Relaxed surfaces of Ni2AsTe2 (P63/mmc)

Miller indices refer to the conventional cell with roughly a = 3.8 Å, c = 16.0 Å. A slab's termination, or an adsorbate's site, needn't be the most stable one. Unless it was free, the lattice is the bulk crystal's, which may come from another functional.

A (0001) slab (2 As, 4 Ni and 4 Te atoms), relaxed in r2SCAN:
10
Lattice="3.7287 0 0 -1.8644 3.2292 0 0 0 27.5925" pbc="T T F"
Te 0 2.153 6.907
Ni 0 0 8.24
As 1.864 1.076 9.467
Ni 0 0 10.702
Te 0 2.153 12.027
Te 1.864 1.076 15.565
Ni 0 0 16.891
As 0 2.153 18.126
Ni 0 0 19.353
Te 1.864 1.076 20.686

A (0001) slab with H added as an adsorbate (6 As, 1 H, 12 Ni and 12 Te atoms), relaxed in r2SCAN with the first 15 atoms held:
31
Lattice="0 6.4583 0 -5.5931 3.2292 0 0 0 27.5925" pbc="T T F"
Te -3.729 2.153 5.657
Te 0 2.153 5.657
Te -1.864 5.382 5.657
Ni 0 0 6.99
Ni -1.864 3.229 6.99
Ni -3.729 6.458 6.99
As -1.864 1.076 8.217
As -3.729 4.306 8.217
As 0 4.306 8.217
Ni 0 0 9.452
Ni -1.864 3.229 9.452
Ni -3.729 6.458 9.452
Te -3.729 2.153 10.777
Te 0 2.153 10.777
Te -1.864 5.382 10.777
Te -1.871 1.087 14.284
Te -3.717 4.299 14.334
Te -0.012 4.306 14.284
Ni -1.862 3.228 15.646
Ni -0.019 6.426 15.612
Ni -3.711 6.491 15.612
As -5.566 5.366 16.75
As -1.844 5.372 16.89
As -3.71 8.598 16.89
Ni -1.752 3.164 18.096
Ni -5.562 3.253 18.065
Ni -3.734 6.419 18.065
H -2.541 3.62 19.404
Te -1.86 7.473 19.411
Te -5.538 7.562 19.411
Te -4.104 4.522 19.673

A (0001) slab with H added as an adsorbate (6 As, 1 H, 12 Ni and 12 Te atoms), relaxed in r2SCAN with the first 15 atoms held:
31
Lattice="0 6.4583 0 -5.5931 3.2292 0 0 0 27.5925" pbc="T T F"
Te -3.729 2.153 5.657
Te 0 2.153 5.657
Te -1.864 5.382 5.657
Ni 0 0 6.99
Ni -1.864 3.229 6.99
Ni -3.729 6.458 6.99
As -1.864 1.076 8.217
As -3.729 4.306 8.217
As 0 4.306 8.217
Ni 0 0 9.452
Ni -1.864 3.229 9.452
Ni -3.729 6.458 9.452
Te -3.729 2.153 10.777
Te 0 2.153 10.777
Te -1.864 5.382 10.777
Te -1.889 7.516 14.26
Te -5.589 7.565 14.26
Te -3.74 4.312 14.356
Ni -1.845 3.218 15.562
Ni -0.038 6.423 15.639
Ni -3.718 6.509 15.639
As -0.002 2.154 16.746
As -3.747 2.163 16.905
As -1.882 5.393 16.905
Ni -1.822 3.205 17.979
Ni -0.043 0.107 18.111
Ni -3.843 6.442 18.111
Te -1.983 1.147 19.376
Te -0.121 4.373 19.376
Te -3.95 4.433 19.686
H -5.134 5.117 20.712

A (0001) slab with H added as an adsorbate (6 As, 1 H, 12 Ni and 12 Te atoms), relaxed in r2SCAN with the first 15 atoms held:
31
Lattice="0 6.4583 0 -5.5931 3.2292 0 0 0 27.5925" pbc="T T F"
Te -3.729 2.153 5.657
Te 0 2.153 5.657
Te -1.864 5.382 5.657
Ni 0 0 6.99
Ni -1.864 3.229 6.99
Ni -3.729 6.458 6.99
As -1.864 1.076 8.217
As -3.729 4.306 8.217
As 0 4.306 8.217
Ni 0 0 9.452
Ni -1.864 3.229 9.452
Ni -3.729 6.458 9.452
Te -3.729 2.153 10.777
Te 0 2.153 10.777
Te -1.864 5.382 10.777
Te -3.748 4.285 14.326
Te -0.062 4.27 14.301
Te -1.892 7.529 14.326
Ni -3.77 6.447 15.612
Ni -0.031 6.428 15.612
Ni -1.894 3.212 15.685
As -0.035 2.138 16.845
As -1.895 5.359 16.845
As -3.773 8.585 16.842
Ni -0.007 6.441 18.063
Ni -3.747 6.461 18.063
Ni -1.939 3.186 18.176
Te -0.001 4.305 19.413
H -2.564 2.825 19.536
Te -3.893 4.389 19.492
Te -1.874 7.35 19.492

A (0001) slab (6 As, 12 Ni and 12 Te atoms), relaxed in r2SCAN with the first 15 atoms held:
30
Lattice="0 6.4583 0 -5.5931 3.2292 0 0 0 27.5925" pbc="T T F"
Te -3.729 2.153 5.657
Te 0 2.153 5.657
Te -1.864 5.382 5.657
Ni 0 0 6.99
Ni -1.864 3.229 6.99
Ni -3.729 6.458 6.99
As -1.864 1.076 8.217
As -3.729 4.306 8.217
As 0 4.306 8.217
Ni 0 0 9.452
Ni -1.864 3.229 9.452
Ni -3.729 6.458 9.452
Te -3.729 2.153 10.777
Te 0 2.153 10.777
Te -1.864 5.382 10.777
Te -1.873 1.082 14.328
Te -3.738 4.311 14.328
Te -0.009 4.31 14.328
Ni -1.874 3.235 15.642
Ni -3.737 6.464 15.642
Ni -0.009 6.463 15.642
As -3.737 2.158 16.877
As -0.01 2.158 16.877
As -1.873 5.386 16.877
Ni -0.008 0.004 18.102
Ni -1.873 3.234 18.103
Ni -3.737 6.463 18.102
Te -1.872 1.081 19.426
Te -3.737 4.311 19.426
Te -0.008 4.31 19.426

A (0001) slab with O2H added as an adsorbate (6 As, 1 H, 12 Ni, 2 O and 12 Te atoms), relaxed in r2SCAN with the first 15 atoms held:
33
Lattice="0 6.4583 0 -5.5931 3.2292 0 0 0 27.5925" pbc="T T F"
Te -3.729 2.153 5.657
Te 0 2.153 5.657
Te -1.864 5.382 5.657
Ni 0 0 6.99
Ni -1.864 3.229 6.99
Ni -3.729 6.458 6.99
As -1.864 1.076 8.217
As -3.729 4.306 8.217
As 0 4.306 8.217
Ni 0 0 9.452
Ni -1.864 3.229 9.452
Ni -3.729 6.458 9.452
Te -3.729 2.153 10.777
Te 0 2.153 10.777
Te -1.864 5.382 10.777
Te -0.032 4.298 14.322
Te -1.892 7.486 14.313
Te -3.758 4.273 14.389
Ni -1.879 3.181 15.632
Ni -0.044 6.411 15.692
Ni -3.739 6.451 15.665
As -0.014 2.126 16.824
As -3.766 8.595 16.947
As -1.912 5.373 16.962
Ni -1.884 3.202 18.053
Ni -3.823 6.413 18.136
Ni -0.02 0.072 18.17
Te -0.099 4.331 19.417
Te -1.976 7.566 19.428
Te -3.825 4.355 19.619
O -5.292 4.886 21.094
H -4.82 6.44 22.051
O -4.639 5.5 22.212
